Relaxed surfaces of Ba5Sc2Nb14O23F2 (I4/mmm)

Miller indices refer to the conventional cell with roughly a = 4.2 Å, c = 71.8 Å. A slab's termination, or an adsorbate's site, needn't be the most stable one. Unless it was free, the lattice is the bulk crystal's, which may come from another functional.

A (001) slab (5 Ba, 2 F, 14 Nb, 23 O and 2 Sc atoms), relaxed in r2SCAN:
46
Lattice="4.1934 0 0 0 4.1934 0 0 0 49.5096" pbc="T T F"
F 0 0 7.979
Ba 2.097 2.097 8.461
O 2.097 0 10.073
O 0 2.097 10.073
Sc 0 0 10.301
O 0 0 12.301
Ba 2.097 2.097 12.271
O 2.097 0 14.3
O 0 2.097 14.3
Nb 0 0 14.4
Nb 2.097 0 16.389
Nb 0 2.097 16.389
O 2.097 2.097 16.469
Nb 0 0 18.525
O 2.097 0 18.525
O 0 2.097 18.525
O 2.097 2.097 20.585
Nb 2.097 0 20.661
Nb 0 2.097 20.661
Nb 0 0 22.656
O 2.097 0 22.75
O 0 2.097 22.75
O 0 0 24.755
Ba 2.097 2.097 24.755
O 2.097 0 26.76
O 0 2.097 26.76
Nb 0 0 26.853
Nb 2.097 0 28.849
Nb 0 2.097 28.849
O 2.097 2.097 28.925
Nb 0 0 30.984
O 2.097 0 30.985
O 0 2.097 30.985
O 2.097 2.097 33.04
Nb 2.097 0 33.121
Nb 0 2.097 33.121
Nb 0 0 35.11
O 2.097 0 35.21
O 0 2.097 35.21
O 0 0 37.208
Ba 2.097 2.097 37.238
Sc 0 0 39.209
O 2.097 0 39.437
O 0 2.097 39.437
Ba 2.097 2.097 41.048
F 0 0 41.531

A (100) slab (25 Ba, 10 F, 70 Nb, 115 O and 10 Sc atoms), relaxed in r2SCAN:
230
Lattice="4.1934 0 0 0 71.8128 0 0 0 24.1868" pbc="T T F"
O 2.097 6.172 7.498
O 2.097 65.641 7.498
O 2.097 10.304 7.734
O 2.097 61.509 7.734
O 2.097 2.034 7.76
O 2.097 69.779 7.76
Nb 0 6.174 7.923
O 2.097 21.274 7.921
O 2.097 25.567 7.943
O 0 27.631 7.893
O 2.097 29.735 7.899
O 0 31.836 7.89
O 2.097 33.894 7.923
O 2.097 37.919 7.923
O 0 39.976 7.89
O 2.097 42.078 7.899
O 0 44.181 7.893
O 2.097 46.246 7.943
O 2.097 50.538 7.921
Nb 0 65.638 7.923
O 0 0 7.997
Nb 0 2.055 7.982
Nb 2.097 4.088 7.963
Nb 2.097 8.255 7.971
Nb 0 10.294 8.011
Sc 0 14.294 8.044
O 2.097 14.646 7.956
Ba 0 19.769 7.98
Nb 2.097 27.624 8
Nb 2.097 31.855 7.989
Ba 0 35.906 8.039
Nb 2.097 39.958 7.989
Nb 2.097 44.189 8
Ba 0 52.044 7.98
O 2.097 57.167 7.956
Sc 0 57.519 8.044
Nb 0 61.519 8.011
Nb 2.097 63.558 7.971
Nb 2.097 67.725 7.963
Nb 0 69.758 7.982
O 0 12.328 8.082
Ba 0 23.636 8.114
Ba 0 48.177 8.114
O 0 59.485 8.082
F 0 17.228 8.501
F 0 54.585 8.501
Nb 0 4.059 9.932
Nb 0 8.286 9.938
O 2.097 23.56 9.931
Nb 0 27.633 9.94
Nb 2.097 29.747 9.923
Nb 0 31.851 9.934
O 2.097 35.906 9.905
Nb 0 39.962 9.934
Nb 2.097 42.066 9.923
Nb 0 44.18 9.94
O 2.097 48.253 9.931
Nb 0 63.526 9.938
Nb 0 67.754 9.932
Ba 2.097 0 9.958
O 0 1.966 9.972
O 2.097 4.149 9.986
O 0 6.172 9.96
O 2.097 8.197 9.992
O 0 10.377 9.981
Ba 2.097 12.488 10.007
O 0 14.552 9.997
Ba 2.097 16.372 9.957
O 0 21.366 9.996
Sc 2.097 21.559 9.996
O 0 25.536 10.036
Nb 2.097 25.684 9.982
O 0 29.741 10.045
Nb 2.097 33.813 9.959
O 0 33.944 10.017
O 0 37.869 10.017
Nb 2.097 38 9.959
O 0 42.072 10.045
Nb 2.097 46.129 9.982
O 0 46.277 10.036
Sc 2.097 50.254 9.996
O 0 50.447 9.996
Ba 2.097 55.441 9.957
O 0 57.261 9.997
Ba 2.097 59.325 10.007
O 0 61.436 9.981
O 2.097 63.615 9.992
O 0 65.641 9.96
O 2.097 67.664 9.986
O 0 69.847 9.972
F 2.097 19.213 10.095
F 2.097 52.6 10.095
O 0 0 12.093
O 2.097 1.972 12.093
Nb 0 2.079 12.093
Nb 2.097 4.063 12.093
Nb 0 6.176 12.093
O 2.097 6.181 12.093
Nb 2.097 8.306 12.093
Nb 0 10.29 12.093
O 2.097 10.39 12.093
O 0 12.381 12.093
Sc 0 14.402 12.093
O 2.097 14.615 12.093
F 0 16.819 12.093
Ba 0 19.662 12.093
O 2.097 21.373 12.093
Ba 0 23.533 12.093
O 2.097 25.543 12.093
Nb 2.097 27.642 12.093
O 0 27.699 12.093
O 2.097 29.745 12.093
O 0 31.798 12.093
Nb 2.097 31.856 12.093
O 2.097 33.942 12.093
Ba 0 35.906 12.093
O 2.097 37.871 12.093
O 0 40.015 12.093
Nb 2.097 39.957 12.093
O 2.097 42.068 12.093
O 0 44.114 12.093
Nb 2.097 44.171 12.093
O 2.097 46.269 12.093
Ba 0 48.28 12.093
O 2.097 50.44 12.093
Ba 0 52.151 12.093
F 0 54.994 12.093
O 2.097 57.198 12.093
Sc 0 57.411 12.093
O 0 59.432 12.093
O 2.097 61.423 12.093
Nb 0 61.522 12.093
Nb 2.097 63.507 12.093
Nb 0 65.637 12.093
O 2.097 65.632 12.093
Nb 2.097 67.75 12.093
Nb 0 69.734 12.093
O 2.097 69.84 12.093
F 2.097 19.213 14.092
O 0 29.741 14.142
O 0 42.072 14.142
F 2.097 52.6 14.092
Ba 2.097 0 14.229
O 0 1.966 14.215
O 2.097 4.149 14.201
O 0 6.172 14.226
O 2.097 8.197 14.195
Nb 0 8.286 14.248
O 0 10.377 14.206
Ba 2.097 12.488 14.18
O 0 14.552 14.189
Ba 2.097 16.372 14.23
O 0 21.366 14.191
Sc 2.097 21.559 14.191
O 0 25.536 14.151
Nb 2.097 25.684 14.205
Nb 0 27.633 14.247
Nb 2.097 33.813 14.228
O 0 33.944 14.17
O 0 37.869 14.17
Nb 2.097 38 14.228
Nb 0 44.18 14.247
Nb 2.097 46.129 14.205
O 0 46.277 14.151
Sc 2.097 50.254 14.191
O 0 50.447 14.191
Ba 2.097 55.441 14.23
O 0 57.261 14.189
Ba 2.097 59.325 14.18
O 0 61.436 14.206
Nb 0 63.526 14.248
O 2.097 63.615 14.195
O 0 65.641 14.226
O 2.097 67.664 14.201
O 0 69.847 14.215
Nb 0 4.059 14.254
O 2.097 23.56 14.256
Nb 2.097 29.747 14.263
Nb 0 31.851 14.252
O 2.097 35.906 14.282
Nb 0 39.962 14.252
Nb 2.097 42.066 14.263
O 2.097 48.253 14.256
Nb 0 67.754 14.254
F 0 17.228 15.685
F 0 54.585 15.685
O 0 12.328 16.104
Sc 0 14.294 16.143
Ba 0 23.636 16.073
Ba 0 35.906 16.147
Ba 0 48.177 16.073
Sc 0 57.519 16.143
O 0 59.485 16.104
O 0 0 16.19
Nb 0 2.055 16.205
Nb 2.097 4.088 16.223
Nb 2.097 8.255 16.216
Nb 0 10.294 16.175
O 2.097 14.646 16.231
Ba 0 19.769 16.207
O 2.097 25.567 16.243
Nb 2.097 27.624 16.187
Nb 2.097 31.855 16.198
Nb 2.097 39.958 16.198
Nb 2.097 44.189 16.187
O 2.097 46.246 16.243
Ba 0 52.044 16.207
O 2.097 57.167 16.231
Nb 0 61.519 16.175
Nb 2.097 63.558 16.216
Nb 2.097 67.725 16.223
Nb 0 69.758 16.205
Nb 0 6.174 16.264
O 2.097 21.274 16.266
O 0 27.631 16.293
O 2.097 29.735 16.288
O 0 31.836 16.297
O 2.097 33.894 16.264
O 2.097 37.919 16.264
O 0 39.976 16.297
O 2.097 42.078 16.288
O 0 44.181 16.293
O 2.097 50.538 16.266
Nb 0 65.638 16.264
O 2.097 2.034 16.427
O 2.097 69.779 16.427
O 2.097 10.304 16.452
O 2.097 61.509 16.452
O 2.097 6.172 16.689
O 2.097 65.641 16.689

A (101) slab (15 Ba, 6 F, 42 Nb, 69 O and 6 Sc atoms), relaxed in r2SCAN with the first 49 atoms held:
138
Lattice="4.1934 0 0 -2.0967 35.9676 0 0 0 28.2322" pbc="T T F"
F 2.097 18.653 11.96
O 0 20.819 12.086
Sc 2.097 21.059 12.1
O 2.097 23.045 12.216
O 0 25.042 12.333
Nb 2.097 25.142 12.339
Nb 0 27.125 12.454
O 0 29.259 12.579
Nb 2.097 29.259 12.579
Nb 0 31.393 12.704
Nb 2.097 33.383 12.82
O 0 33.477 12.825
O 2.097 35.479 12.942
O 2.097 1.513 13.059
Nb 0 1.607 13.065
Nb 2.097 3.597 13.181
Nb 0 5.731 13.305
O 2.097 5.73 13.305
Nb 2.097 7.865 13.43
Nb 0 9.848 13.546
O 2.097 9.948 13.552
O 0 11.945 13.668
Sc 0 13.931 13.784
O 2.097 14.17 13.798
F 0 16.337 13.925
Ba 0 19.073 14.085
O 2.097 20.697 14.179
Ba 0 22.88 14.307
O 2.097 24.919 14.426
Nb 2.097 27.003 14.548
O 0 27.083 14.552
O 2.097 29.137 14.672
O 0 31.193 14.792
Nb 2.097 31.271 14.797
O 2.097 33.354 14.918
Ba 0 35.356 15.035
O 0 1.391 15.152
Nb 0 3.475 15.274
O 2.097 3.552 15.278
O 0 5.608 15.399
Nb 0 7.742 15.523
O 2.097 7.662 15.518
O 0 9.826 15.645
Ba 2.097 11.865 15.764
O 0 14.048 15.891
Ba 2.097 15.672 15.986
F 2.097 18.408 16.146
O 0 20.575 16.273
Sc 2.097 20.814 16.286
O 0 20.956 7.931
Sc 2.097 21.434 8.043
O 0 25.397 7.985
O 0 29.552 7.979
Nb 2.097 25.441 8.234
O 2.097 23.335 8.269
Nb 0 27.441 8.32
Nb 2.097 29.524 8.396
O 0 33.686 8.49
Nb 0 31.616 8.559
O 2.097 1.809 8.73
O 2.097 5.972 8.694
Nb 2.097 33.655 8.704
Nb 0 1.815 8.947
O 2.097 35.717 8.863
Nb 2.097 3.858 9.038
Nb 0 5.951 9.119
O 2.097 10.094 9.16
Nb 2.097 8.03 9.286
Nb 0 10.085 9.442
O 0 12.098 9.641
Sc 0 14.105 9.725
O 2.097 14.345 9.683
O 2.097 20.853 9.949
Ba 0 19.24 9.955
F 0 16.57 10.099
Ba 0 23.182 10.119
O 2.097 25.201 10.213
Nb 2.097 27.287 10.269
O 0 27.366 10.344
O 2.097 29.402 10.429
Nb 2.097 31.526 10.512
O 0 31.436 10.576
O 2.097 33.611 10.696
Ba 0 35.604 10.802
O 0 1.628 10.93
Nb 0 3.722 10.988
O 2.097 3.801 11.062
O 0 5.836 11.153
Nb 0 7.961 11.235
O 2.097 7.874 11.303
O 0 10.04 11.417
Ba 2.097 12.146 11.543
O 0 14.187 11.705
Ba 2.097 15.934 11.746
O 2.097 22.832 16.363
O 0 24.812 16.477
Nb 2.097 24.929 16.555
Nb 0 26.896 16.721
O 0 29.023 16.716
Nb 2.097 29.014 16.866
Nb 0 31.133 16.973
O 0 33.235 16.986
Nb 2.097 33.108 17.063
O 2.097 1.264 17.219
O 2.097 35.226 17.231
Nb 0 1.381 17.308
O 2.097 5.478 17.441
Nb 2.097 3.353 17.451
Nb 0 5.472 17.589
Nb 2.097 7.584 17.694
O 2.097 9.684 17.704
Nb 0 9.546 17.76
O 0 11.66 17.903
Sc 0 13.667 17.973
O 2.097 13.823 17.984
F 0 15.995 18.073
O 2.097 20.68 18.335
Ba 0 22.685 18.282
Ba 0 18.904 18.394
O 2.097 24.716 18.561
Nb 2.097 26.767 18.637
O 0 26.78 18.75
O 2.097 28.894 18.868
Nb 2.097 31.023 18.893
O 0 31.004 19.003
O 2.097 33.075 19.078
Ba 0 35.117 19.064
O 0 1.178 19.317
Nb 0 3.232 19.37
O 2.097 3.244 19.482
O 0 5.354 19.594
Nb 0 7.478 19.615
O 2.097 7.467 19.728
Ba 2.097 11.491 19.728
F 2.097 17.771 19.68
O 0 9.537 19.787
O 0 13.763 20.063
Ba 2.097 15.284 20.097

A (101) slab (15 Ba, 6 F, 42 Nb, 69 O and 6 Sc atoms), relaxed in r2SCAN with the first 50 atoms held:
138
Lattice="4.1934 0 0 -2.0967 35.9676 0 0 0 28.2313" pbc="T T F"
Ba 0 19.317 11.864
O 2.097 20.942 11.959
Ba 0 23.125 12.086
O 2.097 25.164 12.205
Nb 2.097 27.247 12.327
O 0 27.327 12.332
O 2.097 29.382 12.452
O 0 31.438 12.572
Nb 2.097 31.515 12.576
O 2.097 33.599 12.698
Ba 0 35.601 12.815
O 0 1.635 12.932
Nb 0 3.719 13.053
O 2.097 3.796 13.058
O 0 5.853 13.178
O 2.097 7.907 13.298
Nb 0 7.987 13.303
O 0 10.07 13.424
Ba 2.097 12.11 13.543
O 0 14.293 13.671
Ba 2.097 15.917 13.766
F 2.097 18.653 13.925
O 0 20.819 14.052
Sc 2.097 21.059 14.066
O 2.097 23.045 14.182
O 0 25.042 14.298
Nb 2.097 25.142 14.304
Nb 0 27.125 14.42
O 0 29.259 14.545
Nb 2.097 29.259 14.545
Nb 0 31.393 14.669
Nb 2.097 33.383 14.786
O 0 33.477 14.791
O 2.097 35.479 14.908
O 2.097 1.513 15.025
Nb 0 1.607 15.03
Nb 2.097 3.597 15.146
Nb 0 5.731 15.271
O 2.097 5.73 15.271
Nb 2.097 7.865 15.396
Nb 0 9.848 15.511
O 2.097 9.948 15.517
O 0 11.945 15.634
Sc 0 13.931 15.75
O 2.097 14.17 15.764
F 0 16.337 15.89
Ba 0 19.073 16.05
O 2.097 20.697 16.145
Ba 0 22.88 16.273
O 2.097 24.919 16.392
Ba 0 23.63 8.144
O 2.097 25.429 8.066
O 0 27.497 8.125
Nb 2.097 27.513 8.246
O 2.097 29.617 8.256
O 0 31.735 8.368
Nb 2.097 31.754 8.482
O 2.097 33.803 8.533
O 0 1.912 8.772
O 2.097 3.985 8.847
Ba 0 35.836 8.79
Nb 0 3.957 8.958
O 0 6.097 8.981
O 2.097 8.212 9.093
Nb 0 8.203 9.208
O 0 10.279 9.273
Ba 2.097 12.179 9.55
O 0 14.636 9.496
Ba 2.097 16.108 9.646
O 0 21.187 9.735
O 2.097 23.219 9.82
F 2.097 18.917 10.036
Sc 2.097 21.194 9.998
Nb 2.097 25.435 10.099
O 0 25.283 10.158
Nb 0 27.393 10.164
Nb 2.097 29.51 10.263
O 0 29.499 10.407
Nb 0 31.629 10.4
Nb 2.097 33.602 10.544
O 0 33.718 10.629
O 2.097 35.728 10.619
Nb 0 1.88 10.791
O 2.097 1.754 10.864
Nb 2.097 3.856 10.878
Nb 0 5.977 10.986
O 2.097 5.968 11.133
Nb 2.097 8.091 11.129
Nb 0 10.043 11.288
O 2.097 10.182 11.36
O 0 12.189 11.354
Sc 0 14.178 11.544
O 2.097 14.383 11.54
F 0 16.582 11.702
O 0 27.124 16.535
Nb 2.097 27.023 16.595
O 2.097 29.155 16.692
O 0 31.189 16.788
Nb 2.097 31.268 16.86
O 2.097 33.364 16.918
Ba 0 35.356 17.046
O 0 1.379 17.151
Nb 0 3.465 17.339
O 2.097 3.553 17.275
O 0 5.582 17.42
O 2.097 7.624 17.51
Nb 0 7.704 17.59
O 0 9.791 17.65
Ba 2.097 11.945 17.777
O 0 13.906 17.829
F 2.097 18.305 17.84
Ba 2.097 15.726 18.014
O 0 20.599 18.123
O 2.097 22.978 18.193
Sc 2.097 20.902 18.327
Nb 2.097 24.906 18.391
Nb 0 26.991 18.548
O 0 24.943 18.714
Nb 2.097 29.035 18.727
Nb 0 31.139 18.81
Nb 2.097 33.177 18.9
O 2.097 35.241 18.985
Nb 0 1.335 19.143
O 0 33.186 19.12
O 0 29.033 19.165
Nb 2.097 3.37 19.291
O 2.097 1.301 19.358
Nb 0 5.464 19.455
Nb 2.097 7.537 19.53
Nb 0 9.631 19.614
O 0 11.609 19.663
F 0 15.96 19.745
Sc 0 13.681 19.797
O 2.097 5.426 19.885
O 2.097 9.563 19.926
O 2.097 13.81 19.854
Ba 0 18.897 20.126
O 2.097 20.096 20.122

A (102) slab (25 Ba, 10 F, 70 Nb, 115 O and 10 Sc atoms), relaxed in r2SCAN with the first 103 atoms held:
230
Lattice="4.1934 0 0 0 72.3009 0 0 0 28.6387" pbc="T T F"
O 0 11.398 12.15
O 0 28.747 12.065
Nb 2.097 28.746 12.065
O 0 64.897 12.065
Ba 0 47.591 12.155
Nb 0 30.869 12.313
O 2.097 66.943 12.304
Nb 0 67.02 12.313
Sc 0 13.374 12.381
O 2.097 13.612 12.409
O 2.097 49.763 12.409
Nb 2.097 32.849 12.544
O 0 32.942 12.555
Ba 0 51.379 12.597
O 0 69.093 12.555
F 0 15.768 12.66
O 2.097 34.934 12.788
Ba 2.097 71.085 12.788
F 0 54.101 12.915
O 0 0.776 13.02
Ba 0 18.49 12.978
O 0 36.926 13.02
Nb 2.097 37.02 13.031
O 2.097 20.106 13.167
O 2.097 56.257 13.167
Sc 0 56.495 13.195
Nb 0 2.849 13.262
O 2.097 2.926 13.271
Nb 0 38.999 13.262
Ba 0 22.278 13.421
O 0 58.47 13.425
O 0 4.972 13.51
O 0 41.122 13.51
Nb 2.097 41.123 13.51
O 2.097 7.016 13.749
O 2.097 24.307 13.658
O 2.097 60.457 13.658
Nb 0 60.557 13.669
Nb 0 7.095 13.758
Nb 0 43.246 13.758
Nb 2.097 26.38 13.9
O 0 26.459 13.909
Nb 2.097 62.53 13.9
O 0 9.168 14
Nb 2.097 45.219 13.989
O 0 45.319 14
O 2.097 28.503 14.148
Nb 0 64.653 14.148
O 2.097 64.654 14.148
Ba 2.097 11.197 14.237
O 2.097 47.306 14.233
O 0 30.549 14.387
Nb 2.097 30.626 14.396
Nb 2.097 66.777 14.396
O 0 13.369 14.491
Sc 2.097 49.281 14.463
O 0 49.52 14.491
O 2.097 32.699 14.638
Nb 0 68.756 14.627
O 2.097 68.85 14.638
Ba 2.097 14.985 14.68
F 2.097 51.675 14.743
Ba 0 34.691 14.87
O 0 70.842 14.87
F 2.097 17.707 14.998
O 2.097 0.533 15.103
Nb 0 0.626 15.114
O 2.097 36.683 15.103
Ba 2.097 54.397 15.061
O 0 19.863 15.249
O 0 56.013 15.249
Nb 2.097 2.606 15.345
Sc 2.097 20.101 15.277
Nb 2.097 38.756 15.345
O 0 38.833 15.354
O 2.097 22.077 15.508
Ba 2.097 58.185 15.503
Nb 0 4.729 15.593
O 2.097 4.729 15.593
O 2.097 40.879 15.593
O 0 24.064 15.74
O 0 60.214 15.74
Nb 2.097 6.852 15.841
Nb 2.097 24.164 15.752
O 0 42.923 15.832
Nb 2.097 43.002 15.841
Nb 0 26.137 15.982
Nb 0 62.287 15.982
O 2.097 62.367 15.991
Nb 0 8.825 16.071
O 2.097 8.925 16.083
O 2.097 45.076 16.083
O 0 28.26 16.23
Nb 2.097 28.26 16.23
O 0 64.411 16.23
O 0 10.912 16.315
Ba 0 47.104 16.32
Sc 0 12.888 16.546
Nb 0 30.383 16.478
Nb 0 66.533 16.478
O 2.097 66.456 16.469
O 2.097 13.126 16.574
O 2.097 49.276 16.574
O 0 65.676 7.956
O 2.097 67.675 8.147
Nb 0 67.71 8.255
O 0 69.73 8.45
Ba 2.097 71.605 8.776
O 0 1.314 8.893
Ba 0 19.123 8.893
O 2.097 20.643 9.017
O 2.097 56.683 8.992
O 2.097 3.373 9.081
Sc 0 57.133 9.149
Nb 0 3.351 9.189
F 0 16.623 9.172
O 0 5.472 9.338
O 2.097 61.049 9.365
Ba 0 22.875 9.484
O 2.097 24.852 9.54
O 0 59.014 9.487
O 2.097 7.573 9.578
Nb 0 61.087 9.632
Nb 0 7.581 9.691
O 0 26.911 9.728
Nb 0 65.179 9.734
Nb 2.097 26.899 9.849
O 0 9.621 9.88
Nb 2.097 63.056 9.855
O 2.097 65.139 9.869
O 2.097 29.005 10.045
Nb 2.097 67.308 10.141
Ba 2.097 11.655 10.27
O 0 13.646 10.337
O 0 31.098 10.277
Ba 2.097 15.416 10.393
Nb 2.097 31.099 10.389
O 2.097 33.158 10.543
Nb 0 69.289 10.456
O 2.097 69.376 10.541
O 0 71.378 10.675
Nb 0 1.165 10.907
F 2.097 18.298 10.872
Ba 0 35.154 10.877
O 2.097 1.035 10.965
O 2.097 37.194 11.019
Ba 2.097 54.854 10.96
O 0 56.496 11.042
Nb 2.097 3.13 11.101
O 0 20.459 11.092
Sc 2.097 20.607 11.114
O 0 39.259 11.233
F 2.097 52.41 11.19
Nb 0 5.231 11.33
O 2.097 22.609 11.296
Nb 2.097 39.238 11.343
Ba 2.097 58.708 11.339
O 2.097 5.218 11.48
O 2.097 41.358 11.502
Nb 2.097 7.343 11.597
O 0 24.563 11.611
Nb 2.097 24.708 11.56
O 0 60.739 11.572
Nb 0 26.657 11.747
O 0 43.46 11.722
Nb 2.097 43.46 11.832
Nb 0 62.853 11.8
O 2.097 62.865 11.848
Nb 0 9.299 11.868
O 2.097 9.409 11.962
O 2.097 45.525 11.979
Nb 2.097 32.398 16.599
Ba 0 50.981 16.672
O 0 68.612 16.734
O 0 32.419 16.838
O 2.097 34.485 16.783
F 0 53.64 16.754
F 0 15.207 16.861
Ba 2.097 70.587 16.993
Nb 2.097 36.521 17.091
O 0 0.264 17.218
O 2.097 55.849 17.249
Sc 0 56.052 17.227
Ba 0 18.082 17.281
O 2.097 19.86 17.321
O 0 36.479 17.286
Nb 0 38.549 17.341
Ba 0 21.778 17.381
O 0 58.071 17.403
Nb 0 2.335 17.525
O 2.097 2.431 17.467
Nb 2.097 40.635 17.607
O 0 4.448 17.729
Nb 0 60.059 17.71
O 2.097 23.759 17.763
Nb 0 42.709 17.827
O 2.097 6.479 17.931
O 2.097 60.038 17.931
Nb 0 6.551 18.01
Nb 2.097 25.685 17.984
O 0 40.581 18.012
Nb 2.097 44.69 18.043
Nb 2.097 62.111 17.985
O 0 25.853 18.095
O 0 8.629 18.195
O 2.097 46.781 18.183
Nb 0 64.174 18.249
O 0 44.724 18.283
Ba 2.097 10.655 18.407
F 2.097 17.009 18.546
Sc 2.097 48.672 18.474
Nb 2.097 66.269 18.471
O 0 49.154 18.6
O 0 12.871 18.717
O 2.097 64.139 18.667
Nb 0 68.299 18.698
Ba 2.097 14.506 18.785
O 2.097 68.297 18.885
O 0 70.345 18.93
Nb 0 0.102 19.206
O 2.097 0.055 19.414
Nb 2.097 2.126 19.468
Nb 0 4.209 19.753
Nb 2.097 6.273 19.944
O 2.097 4.149 20.169
Nb 0 8.264 20.155
O 0 10.342 20.272
O 2.097 8.286 20.414
Sc 0 12.227 20.602
O 2.097 12.683 20.754

A (102) slab (25 Ba, 10 F, 70 Nb, 115 O and 10 Sc atoms), relaxed in r2SCAN with the first 109 atoms held:
230
Lattice="4.1934 0 0 0 72.3009 0 0 0 29.1288" pbc="T T F"
Nb 2.097 7.338 12.166
O 0 43.409 12.157
Nb 2.097 43.489 12.166
Nb 0 26.623 12.307
Nb 0 62.774 12.307
O 2.097 62.853 12.316
Nb 0 9.311 12.396
O 2.097 9.412 12.408
O 2.097 45.562 12.408
O 0 11.398 12.64
O 0 28.747 12.555
Nb 2.097 28.746 12.555
Ba 0 47.591 12.645
O 0 64.897 12.555
Nb 0 30.869 12.803
O 2.097 66.943 12.794
Nb 0 67.02 12.803
Sc 0 13.374 12.871
O 2.097 13.612 12.899
O 2.097 49.763 12.899
Nb 2.097 32.849 13.034
O 0 32.942 13.045
O 0 69.093 13.045
Ba 0 51.379 13.087
F 0 15.768 13.15
O 2.097 34.934 13.278
Ba 2.097 71.085 13.278
F 0 54.101 13.405
O 0 0.776 13.51
Ba 0 18.49 13.468
O 0 36.926 13.51
Nb 2.097 37.02 13.521
O 2.097 20.106 13.657
O 2.097 56.257 13.657
Sc 0 56.495 13.685
Nb 0 2.849 13.753
O 2.097 2.926 13.762
Nb 0 38.999 13.753
Ba 0 22.278 13.911
O 0 58.47 13.916
O 0 4.972 14
O 0 41.122 14
Nb 2.097 41.123 14.001
O 2.097 24.307 14.148
O 2.097 60.457 14.148
O 2.097 7.016 14.239
Nb 0 7.095 14.248
Nb 0 43.246 14.248
Nb 0 60.557 14.159
Nb 2.097 26.38 14.39
O 0 26.459 14.399
Nb 2.097 62.53 14.39
O 0 9.168 14.491
Nb 2.097 45.219 14.479
O 0 45.319 14.491
O 2.097 28.503 14.638
Nb 0 64.653 14.638
O 2.097 64.654 14.638
Ba 2.097 11.197 14.728
O 2.097 47.306 14.723
O 0 30.549 14.877
Nb 2.097 30.626 14.886
Nb 2.097 66.777 14.886
O 0 13.369 14.981
Sc 2.097 49.281 14.953
O 0 49.52 14.981
O 2.097 32.699 15.128
Nb 0 68.756 15.117
O 2.097 68.85 15.128
Ba 2.097 14.985 15.17
F 2.097 51.675 15.233
Ba 0 34.691 15.36
O 0 70.842 15.36
F 2.097 17.707 15.488
O 2.097 0.533 15.593
Nb 0 0.626 15.604
O 2.097 36.683 15.593
Ba 2.097 54.397 15.551
O 0 19.863 15.74
O 0 56.013 15.74
Nb 2.097 2.606 15.835
Sc 2.097 20.101 15.767
O 0 38.833 15.844
Nb 2.097 38.756 15.835
O 2.097 22.077 15.998
Ba 2.097 58.185 15.993
Nb 0 4.729 16.083
O 2.097 4.729 16.083
O 2.097 40.879 16.083
O 0 24.064 16.23
Nb 2.097 24.164 16.242
O 0 60.214 16.23
Nb 2.097 6.852 16.331
O 0 42.923 16.322
Nb 2.097 43.002 16.331
Nb 0 26.137 16.472
Nb 0 62.287 16.472
O 2.097 62.367 16.482
Nb 0 8.825 16.561
O 2.097 8.925 16.573
O 2.097 45.076 16.573
O 0 28.26 16.72
Nb 2.097 28.26 16.72
O 0 64.411 16.72
O 0 10.912 16.805
Ba 0 47.104 16.81
Nb 0 30.383 16.968
Nb 0 66.533 16.968
O 2.097 66.456 16.959
O 0 61.454 8.056
O 2.097 63.439 8.17
Nb 0 63.487 8.262
O 0 65.514 8.386
O 2.097 67.563 8.633
Nb 0 67.587 8.754
O 0 69.614 8.916
Ba 2.097 71.589 9.27
O 0 1.309 9.378
Ba 0 19.118 9.377
O 2.097 20.631 9.507
O 2.097 56.632 9.484
O 2.097 3.374 9.572
Sc 0 57.073 9.649
Nb 0 3.352 9.681
F 0 16.622 9.652
O 0 5.475 9.844
Nb 0 60.97 9.833
Ba 0 22.897 9.977
O 2.097 24.839 10.047
O 0 58.961 10.009
O 2.097 60.983 10.05
O 2.097 7.563 10.122
Nb 0 7.58 10.223
Nb 2.097 63.059 10.162
O 0 26.893 10.268
O 0 9.617 10.391
Nb 2.097 26.889 10.374
Nb 0 65.159 10.414
O 2.097 28.994 10.539
O 2.097 65.183 10.536
Nb 2.097 67.307 10.643
Ba 2.097 11.617 10.75
O 0 13.651 10.831
O 0 31.092 10.767
Ba 2.097 15.397 10.869
Nb 2.097 31.095 10.879
Nb 0 69.262 10.921
O 2.097 33.15 11.03
O 2.097 69.374 11.012
O 0 71.362 11.118
Nb 0 1.16 11.389
F 2.097 18.287 11.382
Ba 0 35.164 11.367
O 2.097 1.027 11.453
O 2.097 37.189 11.508
Ba 2.097 54.838 11.463
O 0 56.454 11.534
Nb 2.097 3.123 11.591
O 0 20.441 11.588
Sc 2.097 20.601 11.594
O 0 39.251 11.722
F 2.097 52.388 11.687
Nb 0 5.22 11.83
O 2.097 22.593 11.799
Nb 2.097 39.24 11.83
Ba 2.097 58.767 11.835
O 2.097 5.209 11.982
O 2.097 41.348 11.97
O 0 24.541 12.12
Nb 2.097 24.696 12.068
O 0 60.733 12.111
Sc 0 12.879 16.997
O 2.097 13.086 17.078
Nb 2.097 32.411 17.098
O 2.097 49.364 17.132
Ba 0 50.998 17.19
O 0 68.611 17.224
F 0 15.239 17.29
O 0 32.428 17.299
O 2.097 34.482 17.288
F 0 53.667 17.271
Ba 2.097 70.585 17.486
Nb 2.097 36.527 17.582
O 0 0.265 17.708
Ba 0 17.992 17.724
O 2.097 55.863 17.738
Sc 0 56.052 17.714
O 2.097 19.894 17.82
Ba 0 21.638 17.838
O 0 36.482 17.781
Nb 0 38.551 17.833
O 0 58.082 17.89
Nb 0 2.336 18.015
O 2.097 2.431 17.957
Nb 2.097 40.635 18.097
O 0 4.45 18.219
Nb 0 60.065 18.205
Nb 0 42.712 18.318
O 2.097 6.481 18.419
O 2.097 60.039 18.444
Nb 0 6.552 18.498
O 0 40.584 18.506
Nb 2.097 44.699 18.534
Nb 2.097 62.111 18.475
O 0 8.631 18.681
O 2.097 46.789 18.654
Nb 0 64.188 18.741
O 0 44.73 18.768
Ba 2.097 10.636 18.892
F 2.097 17.005 18.962
Sc 2.097 48.683 18.994
Nb 2.097 66.262 18.962
O 0 49.147 19.132
O 0 12.897 19.201
O 2.097 64.134 19.16
Nb 0 68.293 19.187
Ba 2.097 14.471 19.277
O 2.097 68.291 19.377
O 0 70.343 19.419
Nb 0 0.1 19.695
O 2.097 0.055 19.902
Nb 2.097 2.126 19.958
Nb 0 4.213 20.243
Nb 2.097 6.275 20.433
Nb 0 8.261 20.644
O 2.097 4.15 20.657
O 0 10.35 20.751
O 2.097 8.29 20.894
Sc 0 12.228 21.084
O 2.097 12.692 21.238
